Relaxed structures from a DFT study of Si on Ge's site at the 90° Shockley partial in Ge (Fd-3m)

They can include metastable forms and reference structures, such as a clean host or a free molecule. Learned potentials proposed many of the starting structures, and made any amorphous part.

The defect in the dipole's cell (Ge575Si), relaxed in r2SCAN:
576
Lattice="19.6782 -19.7375 0.0104 21.9969 19.7375 -0.0297 0 0 16.0607" pbc="T T T"
Ge 20.504 -16.855 0.015
Ge 22.785 -16.017 0.013
Ge 15.735 -13.564 0.012
Ge 22.696 -13.558 0.009
Ge 18.054 -12.736 0.013
Ge 24.975 -12.691 0.006
Ge 11.008 -10.297 0.015
Ge 18.022 -10.269 0.009
Ge 24.949 -10.248 0.003
Ge 20.344 -9.449 0.007
Ge 20.375 -6.986 0.007
Ge 27.273 -6.987 -0.006
Ge 15.732 -6.159 0.002
Ge 22.7 -6.163 0.003
Ge 29.581 -6.184 0.017
Ge 8.612 -6.144 0.009
Ge 15.835 -3.689 0.002
Ge 22.806 -3.701 0.004
Ge 29.621 -3.736 0.026
Ge 3.828 -2.877 0.02
Ge 18.208 -2.878 0.001
Ge 25.138 -2.877 -0.005
Ge 18.523 -0.425 0.009
Ge 1.126 0.415 0.031
Ge 20.857 0.418 -0.011
Ge 35.527 2.819 0.003
Ge 7.672 2.918 -0.005
Ge 21.152 2.871 0
Ge 14.357 3.021 0.016
Ge 30.622 3.584 0.041
Ge 23.5 3.702 -0.001
Ge 37.828 3.707 -0.005
Ge 16.66 3.766 0.003
Ge 30.65 6.087 0.014
Ge 16.72 6.202 0.006
Ge 23.609 6.163 -0.002
Ge 32.998 6.934 -0.012
Ge 19.026 7.007 -0.002
Ge 25.951 6.974 0
Ge 25.982 9.443 -0.003
Ge 12.158 9.458 -0.014
Ge 19.047 9.455 0.001
Ge 14.458 10.255 0.023
Ge 21.35 10.282 -0.008
Ge 28.316 10.259 0.009
Ge 21.314 12.739 -0.01
Ge 28.29 12.738 -0.005
Ge 16.72 13.508 -0.015
Ge 23.619 13.564 -0.012
Ge 23.522 16.025 -0.013
Ge 18.894 16.834 -0.015
Ge 3.493 -0.413 0.081
Ge 7.949 0.45 0.071
Ge 14.433 12.688 0.058
Ge 31.929 -2.946 0.161
Ge 13.925 0.643 0.274
Si 32.497 -0.655 0.686
Ge 11.605 0.65 1.304
Ge 34.759 -0.633 1.706
Ge 11.042 3.002 1.84
Ge 12.198 -6.082 1.943
Ge 12.234 -3.577 1.874
Ge 24.342 0.407 1.936
Ge 8.715 7.068 1.937
Ge 17.046 -16.854 2.022
Ge 19.34 -16.014 2.024
Ge 19.235 -13.557 2.018
Ge 26.124 -13.526 1.998
Ge 14.505 -12.795 2.018
Ge 21.537 -12.731 2.014
Ge 14.502 -10.298 2.01
Ge 21.504 -10.273 2.011
Ge 28.376 -10.247 1.982
Ge 16.841 -9.463 2.019
Ge 30.69 -9.494 2.001
Ge 9.839 -9.438 2.025
Ge 23.807 -9.438 2.012
Ge 30.681 -7.076 2.009
Ge 16.876 -6.983 2.021
Ge 23.835 -6.986 2.01
Ge 9.844 -6.927 2.012
Ge 19.221 -6.169 2.017
Ge 26.145 -6.168 2.003
Ge 5.033 -3.689 2.034
Ge 19.328 -3.702 2.02
Ge 26.238 -3.715 2.004
Ge 35.216 -3.018 2.007
Ge 21.678 -2.874 2.009
Ge 28.551 -2.912 2.042
Ge 7.355 -2.826 2.043
Ge 14.679 -2.816 1.987
Ge 28.819 -0.452 1.955
Ge 21.969 -0.419 1.989
Ge 17.493 0.425 2.038
Ge 39.366 0.42 1.987
Ge 4.263 2.887 2.014
Ge 17.719 2.882 2.015
Ge 24.659 2.86 1.993
Ge 34.172 3.531 1.997
Ge 27.054 3.645 1.988
Ge 20.041 3.706 2.01
Ge 6.508 3.769 1.98
Ge 13.272 3.899 1.997
Ge 27.129 6.126 1.996
Ge 34.16 6.053 1.991
Ge 20.145 6.163 2.006
Ge 13.298 6.304 2.01
Ge 29.491 6.919 2.037
Ge 15.608 7.036 2.014
Ge 22.466 6.995 2.004
Ge 29.508 9.424 2.014
Ge 15.611 9.463 2.026
Ge 22.499 9.457 2.004
Ge 17.903 10.281 2.008
Ge 24.821 10.279 2.002
Ge 17.864 12.725 2.007
Ge 24.794 12.747 2
Ge 20.152 13.555 2
Ge 27.115 13.58 2.002
Ge 20.051 16.005 1.992
Ge 22.329 16.847 1.992
Ge 22.015 19.309 2.002
Ge 32.967 -6.279 2.1
Ge 15.178 -0.384 2.085
Ge 4.668 0.435 2.088
Ge 31.717 2.747 2.107
Ge 32.953 -3.855 2.162
Ge 7.083 -0.355 2.196
Ge 31.131 0.325 2.382
Ge 11.741 -0.356 3.608
Ge 35.744 0.347 3.815
Ge 11.13 -2.765 3.909
Ge 38.165 -0.438 3.931
Ge 27.673 0.38 3.933
Ge 9.886 3.855 3.861
Ge 9.872 6.278 3.921
Ge 20.513 -16.85 4.031
Ge 22.791 -16.009 4.031
Ge 15.727 -13.585 4.02
Ge 22.69 -13.558 4.023
Ge 18.047 -12.751 4.023
Ge 24.978 -12.727 4.016
Ge 11.007 -10.305 4.027
Ge 18.022 -10.284 4.021
Ge 24.939 -10.284 4.015
Ge 20.344 -9.46 4.019
Ge 27.231 -9.465 3.998
Ge 13.335 -9.429 4.008
Ge 20.378 -6.998 4.018
Ge 27.234 -7.038 4.009
Ge 13.351 -6.924 3.985
Ge 29.544 -6.308 4.013
Ge 22.698 -6.166 4.016
Ge 8.682 -6.056 4.03
Ge 15.714 -6.13 4.026
Ge 29.572 -3.903 4.026
Ge 36.332 -3.768 4.042
Ge 22.804 -3.708 4.012
Ge 15.789 -3.648 4.034
Ge 8.67 -3.534 4.023
Ge 3.799 -2.888 4.031
Ge 18.185 -2.863 4.029
Ge 25.126 -2.884 4.007
Ge 3.474 -0.423 4.037
Ge 25.357 -0.427 3.98
Ge 1.147 0.425 4.011
Ge 20.876 0.417 4.033
Ge 28.166 2.811 4.034
Ge 35.485 2.821 3.977
Ge 14.293 2.909 3.981
Ge 21.166 2.872 4.014
Ge 7.62 3.017 4.014
Ge 16.606 3.713 4.018
Ge 23.515 3.699 4.002
Ge 37.807 3.683 3.988
Ge 16.698 6.166 4.02
Ge 23.622 6.166 4.005
Ge 32.998 6.922 4.01
Ge 19.008 6.984 4.012
Ge 25.967 6.979 4.001
Ge 12.159 7.073 4.014
Ge 19.036 9.436 4.011
Ge 12.152 9.492 4.021
Ge 26.002 9.459 4.003
Ge 14.465 10.248 4.04
Ge 21.339 10.27 4.011
Ge 28.341 10.293 4.013
Ge 21.305 12.728 4.008
Ge 28.338 12.791 4.005
Ge 16.717 13.527 4.023
Ge 23.607 13.553 4.005
Ge 23.502 16.01 3.999
Ge 18.9 16.849 3.997
Ge 18.503 -0.409 4.086
Ge 14.035 0.447 4.063
Ge 30.613 3.563 4.143
Ge 30.647 6.071 4.076
Ge 14.447 12.671 4.074
Ge 31.802 -3.01 4.186
Ge 8.048 0.628 4.3
Ge 31.246 -0.656 4.705
Ge 10.358 0.641 5.342
Ge 28.926 -0.645 5.743
Ge 34.892 -0.452 5.949
Ge 39.343 0.409 5.938
Ge 10.921 2.983 5.87
Ge 17.016 -16.864 6.031
Ge 19.319 -16.029 6.036
Ge 19.223 -13.568 6.034
Ge 26.122 -13.51 6.039
Ge 14.553 -12.742 6.027
Ge 21.528 -12.742 6.032
Ge 14.527 -10.263 6.013
Ge 21.492 -10.285 6.03
Ge 28.384 -10.258 6
Ge 23.796 -9.457 6.022
Ge 30.684 -9.461 6.037
Ge 9.838 -9.445 6.036
Ge 16.861 -9.447 6.025
Ge 16.892 -6.977 6.022
Ge 23.817 -7.009 6.025
Ge 30.679 -7.04 6.046
Ge 9.844 -6.939 6.034
Ge 19.234 -6.166 6.024
Ge 26.123 -6.204 6.017
Ge 12.192 -6.091 6.009
Ge 26.184 -3.767 6.019
Ge 5.015 -3.711 6.028
Ge 19.344 -3.705 6.023
Ge 12.221 -3.587 5.985
Ge 28.488 -3.022 6.007
Ge 21.692 -2.873 6.021
Ge 35.169 -2.92 6.029
Ge 7.317 -2.823 6.019
Ge 21.99 -0.421 6.032
Ge 24.327 0.422 6.011
Ge 4.269 2.9 6.028
Ge 17.705 2.875 6.028
Ge 24.637 2.875 6.02
Ge 13.231 3.744 5.997
Ge 20.038 3.699 6.018
Ge 27.011 3.684 6.02
Ge 34.314 3.662 6.024
Ge 6.519 3.793 6.043
Ge 34.23 6.139 6.013
Ge 13.266 6.19 6.006
Ge 20.143 6.16 6.019
Ge 27.111 6.154 6.02
Ge 8.731 7.047 5.956
Ge 15.573 6.992 6.028
Ge 22.468 6.984 6.015
Ge 29.467 6.957 6.05
Ge 15.592 9.433 6.044
Ge 22.498 9.446 6.015
Ge 29.499 9.447 6.028
Ge 17.894 10.249 6.019
Ge 24.821 10.265 6.013
Ge 17.867 12.692 6.015
Ge 24.789 12.732 6.01
Ge 20.147 13.557 6.013
Ge 27.107 13.56 6.011
Ge 20.056 16.015 6.009
Ge 22.337 16.852 6.007
Ge 22.033 19.319 5.98
Ge 32.978 -6.268 6.09
Ge 32.954 -3.847 6.147
Ge 14.634 -2.814 6.067
Ge 6.802 -0.385 6.129
Ge 4.499 0.432 6.068
Ge 17.322 0.43 6.095
Ge 31.991 2.796 6.137
Ge 14.895 -0.346 6.202
Ge 32.613 0.384 6.43
Ge 10.228 -0.389 7.62
Ge 27.957 0.342 7.85
Ge 10.851 -2.802 7.916
Ge 36.039 0.382 7.923
Ge 9.889 3.842 7.911
Ge 20.503 -16.855 8.045
Ge 22.784 -16.017 8.043
Ge 15.735 -13.564 8.042
Ge 22.694 -13.559 8.04
Ge 18.054 -12.736 8.043
Ge 24.973 -12.693 8.037
Ge 11.008 -10.298 8.046
Ge 18.022 -10.269 8.039
Ge 24.947 -10.25 8.033
Ge 13.345 -9.455 8.024
Ge 20.344 -9.449 8.037
Ge 27.249 -9.433 8.008
Ge 13.378 -6.966 8
Ge 20.376 -6.986 8.038
Ge 27.269 -6.993 8.025
Ge 15.733 -6.159 8.032
Ge 22.7 -6.162 8.034
Ge 29.576 -6.191 8.048
Ge 8.612 -6.145 8.039
Ge 36.322 -3.796 8.011
Ge 8.528 -3.668 8.028
Ge 15.835 -3.689 8.032
Ge 22.807 -3.701 8.034
Ge 18.208 -2.878 8.031
Ge 25.14 -2.877 8.025
Ge 18.524 -0.425 8.038
Ge 25.527 -0.433 7.957
Ge 38.341 -0.435 7.985
Ge 20.859 0.418 8.018
Ge 28.211 2.81 7.986
Ge 35.525 2.82 8.033
Ge 7.672 2.918 8.025
Ge 21.153 2.871 8.03
Ge 14.357 3.021 8.046
Ge 23.501 3.702 8.029
Ge 37.827 3.707 8.025
Ge 16.66 3.767 8.033
Ge 30.652 6.085 8.043
Ge 16.72 6.204 8.036
Ge 23.61 6.163 8.028
Ge 9.864 6.264 7.965
Ge 33 6.934 8.019
Ge 12.163 7.038 8.009
Ge 19.026 7.008 8.028
Ge 25.952 6.973 8.03
Ge 25.983 9.442 8.027
Ge 12.158 9.459 8.017
Ge 19.046 9.456 8.031
Ge 21.35 10.282 8.023
Ge 28.317 10.256 8.038
Ge 21.314 12.74 8.021
Ge 28.29 12.736 8.025
Ge 16.72 13.507 8.015
Ge 23.618 13.565 8.019
Ge 23.521 16.025 8.017
Ge 18.894 16.835 8.015
Ge 29.611 -3.746 8.056
Ge 3.827 -2.877 8.05
Ge 3.491 -0.414 8.111
Ge 1.123 0.415 8.061
Ge 7.949 0.45 8.102
Ge 30.623 3.582 8.069
Ge 14.458 10.256 8.054
Ge 14.432 12.688 8.089
Ge 31.921 -2.985 8.187
Ge 13.925 0.643 8.304
Ge 32.482 -0.644 8.712
Ge 11.605 0.65 9.334
Ge 34.792 -0.632 9.751
Ge 12.234 -3.577 9.905
Ge 11.043 3.002 9.871
Ge 19.235 -13.557 10.048
Ge 26.124 -13.526 10.029
Ge 14.505 -12.795 10.048
Ge 21.537 -12.731 10.045
Ge 14.502 -10.298 10.04
Ge 21.503 -10.273 10.042
Ge 28.377 -10.247 10.013
Ge 16.841 -9.463 10.049
Ge 30.69 -9.493 10.032
Ge 23.806 -9.438 10.042
Ge 30.683 -7.075 10.04
Ge 23.835 -6.986 10.041
Ge 9.844 -6.928 10.042
Ge 19.221 -6.169 10.047
Ge 26.145 -6.168 10.034
Ge 12.198 -6.083 9.973
Ge 26.238 -3.715 10.036
Ge 35.221 -3.02 10.04
Ge 21.678 -2.874 10.039
Ge 14.679 -2.816 10.017
Ge 21.97 -0.419 10.019
Ge 28.813 -0.449 9.993
Ge 24.343 0.406 9.965
Ge 39.363 0.419 10.019
Ge 4.263 2.887 10.044
Ge 17.719 2.882 10.045
Ge 24.66 2.86 10.023
Ge 34.173 3.53 10.03
Ge 27.055 3.644 10.019
Ge 20.041 3.706 10.04
Ge 6.508 3.769 10.01
Ge 13.272 3.899 10.027
Ge 27.129 6.126 10.026
Ge 34.16 6.052 10.023
Ge 20.145 6.164 10.036
Ge 13.298 6.305 10.041
Ge 15.608 7.037 10.045
Ge 22.466 6.995 10.034
Ge 8.715 7.068 9.967
Ge 29.508 9.423 10.045
Ge 22.499 9.457 10.034
Ge 17.903 10.281 10.039
Ge 24.821 10.279 10.032
Ge 17.864 12.725 10.037
Ge 24.794 12.747 10.03
Ge 20.151 13.556 10.03
Ge 27.115 13.579 10.032
Ge 20.051 16.006 10.022
Ge 22.329 16.847 10.022
Ge 22.013 19.309 10.033
Ge 17.045 -16.854 10.052
Ge 19.339 -16.014 10.054
Ge 9.839 -9.438 10.055
Ge 16.876 -6.983 10.052
Ge 32.97 -6.279 10.135
Ge 5.033 -3.689 10.064
Ge 19.329 -3.701 10.05
Ge 28.551 -2.911 10.073
Ge 7.354 -2.827 10.073
Ge 15.179 -0.384 10.114
Ge 4.666 0.435 10.118
Ge 17.493 0.425 10.068
Ge 31.714 2.761 10.145
Ge 29.493 6.916 10.069
Ge 15.61 9.465 10.058
Ge 32.955 -3.856 10.197
Ge 7.082 -0.355 10.226
Ge 31.108 0.353 10.456
Ge 11.741 -0.356 11.638
Ge 11.13 -2.765 11.94
Ge 35.748 0.35 11.859
Ge 9.886 3.855 11.892
Ge 24.978 -12.727 12.047
Ge 24.939 -10.283 12.045
Ge 20.344 -9.46 12.049
Ge 27.232 -9.464 12.028
Ge 13.335 -9.43 12.039
Ge 20.377 -6.998 12.049
Ge 27.235 -7.037 12.04
Ge 13.351 -6.924 12.016
Ge 29.545 -6.305 12.044
Ge 22.697 -6.166 12.047
Ge 22.802 -3.709 12.043
Ge 25.125 -2.884 12.038
Ge 25.35 -0.427 12.014
Ge 38.167 -0.439 11.968
Ge 1.146 0.424 12.042
Ge 27.664 0.382 11.967
Ge 35.486 2.822 12.011
Ge 14.293 2.909 12.011
Ge 21.166 2.872 12.043
Ge 7.62 3.017 12.044
Ge 16.606 3.713 12.048
Ge 23.515 3.698 12.032
Ge 37.808 3.684 12.02
Ge 23.622 6.166 12.035
Ge 9.872 6.279 11.951
Ge 32.998 6.922 12.042
Ge 19.008 6.984 12.042
Ge 25.967 6.979 12.031
Ge 12.159 7.074 12.045
Ge 19.036 9.436 12.041
Ge 26.002 9.459 12.033
Ge 21.339 10.27 12.042
Ge 28.341 10.293 12.043
Ge 21.305 12.728 12.039
Ge 28.338 12.791 12.035
Ge 23.607 13.553 12.035
Ge 23.501 16.011 12.029
Ge 18.9 16.848 12.029
Ge 20.512 -16.85 12.061
Ge 22.791 -16.009 12.062
Ge 15.727 -13.584 12.051
Ge 22.691 -13.558 12.053
Ge 18.047 -12.751 12.053
Ge 11.007 -10.305 12.058
Ge 18.022 -10.284 12.051
Ge 8.682 -6.056 12.06
Ge 15.714 -6.13 12.057
Ge 29.572 -3.9 12.058
Ge 36.335 -3.772 12.074
Ge 15.789 -3.648 12.064
Ge 8.67 -3.534 12.053
Ge 3.798 -2.888 12.061
Ge 18.184 -2.863 12.059
Ge 3.473 -0.423 12.067
Ge 18.502 -0.409 12.115
Ge 14.035 0.447 12.093
Ge 20.875 0.417 12.062
Ge 28.165 2.812 12.067
Ge 30.646 6.074 12.113
Ge 16.698 6.166 12.05
Ge 12.152 9.492 12.052
Ge 14.465 10.249 12.073
Ge 14.447 12.671 12.11
Ge 16.718 13.523 12.055
Ge 31.8 -3.002 12.219
Ge 30.612 3.566 12.185
Ge 8.048 0.628 12.33
Ge 31.239 -0.65 12.766
Ge 10.359 0.64 13.372
Ge 28.914 -0.644 13.779
Ge 10.921 2.982 13.9
Ge 14.526 -10.265 14.044
Ge 28.385 -10.257 14.031
Ge 26.122 -6.204 14.048
Ge 12.192 -6.091 14.04
Ge 12.221 -3.587 14.015
Ge 28.486 -3.022 14.039
Ge 7.316 -2.823 14.05
Ge 34.885 -0.455 13.988
Ge 24.32 0.423 14.043
Ge 39.344 0.409 13.974
Ge 13.232 3.743 14.028
Ge 20.037 3.698 14.049
Ge 34.229 6.137 14.044
Ge 13.266 6.189 14.036
Ge 20.143 6.16 14.049
Ge 8.732 7.048 13.987
Ge 22.468 6.983 14.045
Ge 22.498 9.446 14.046
Ge 24.821 10.265 14.043
Ge 17.868 12.69 14.047
Ge 24.789 12.732 14.04
Ge 20.147 13.556 14.044
Ge 27.107 13.56 14.041
Ge 20.057 16.014 14.041
Ge 22.338 16.852 14.039
Ge 22.034 19.318 14.013
Ge 17.017 -16.864 14.063
Ge 19.32 -16.028 14.066
Ge 19.223 -13.568 14.065
Ge 26.123 -13.509 14.069
Ge 14.551 -12.744 14.058
Ge 21.528 -12.742 14.063
Ge 21.492 -10.285 14.06
Ge 23.796 -9.457 14.052
Ge 30.684 -9.46 14.068
Ge 9.837 -9.445 14.067
Ge 16.86 -9.448 14.056
Ge 16.891 -6.978 14.052
Ge 23.817 -7.01 14.055
Ge 30.68 -7.039 14.076
Ge 9.844 -6.938 14.064
Ge 32.976 -6.26 14.124
Ge 19.233 -6.167 14.055
Ge 26.183 -3.768 14.051
Ge 5.015 -3.711 14.058
Ge 19.343 -3.705 14.053
Ge 21.69 -2.874 14.052
Ge 35.172 -2.921 14.059
Ge 14.633 -2.814 14.097
Ge 21.986 -0.421 14.063
Ge 4.499 0.432 14.098
Ge 17.322 0.43 14.125
Ge 4.27 2.9 14.058
Ge 17.705 2.874 14.058
Ge 24.636 2.875 14.051
Ge 27.009 3.685 14.051
Ge 34.312 3.659 14.057
Ge 6.519 3.793 14.073
Ge 27.11 6.155 14.051
Ge 15.573 6.991 14.059
Ge 29.465 6.961 14.083
Ge 15.593 9.431 14.076
Ge 29.498 9.45 14.059
Ge 17.895 10.248 14.05
Ge 32.953 -3.837 14.182
Ge 6.802 -0.384 14.159
Ge 14.895 -0.346 14.233
Ge 31.993 2.785 14.179
Ge 32.604 0.367 14.513
Ge 10.228 -0.389 15.65
Ge 10.851 -2.802 15.946
Ge 27.948 0.342 15.881
Ge 9.889 3.842 15.941
Ge 27.251 -9.429 16.039
Ge 13.378 -6.966 16.031
Ge 36.322 -3.796 16.042
Ge 25.522 -0.432 15.988
Ge 38.339 -0.437 16.019
Ge 36.035 0.38 15.956
Ge 28.21 2.81 16.016
Ge 9.865 6.264 15.996
Ge 12.163 7.038 16.039
Ge 13.345 -9.455 16.054
Ge 8.528 -3.668 16.058
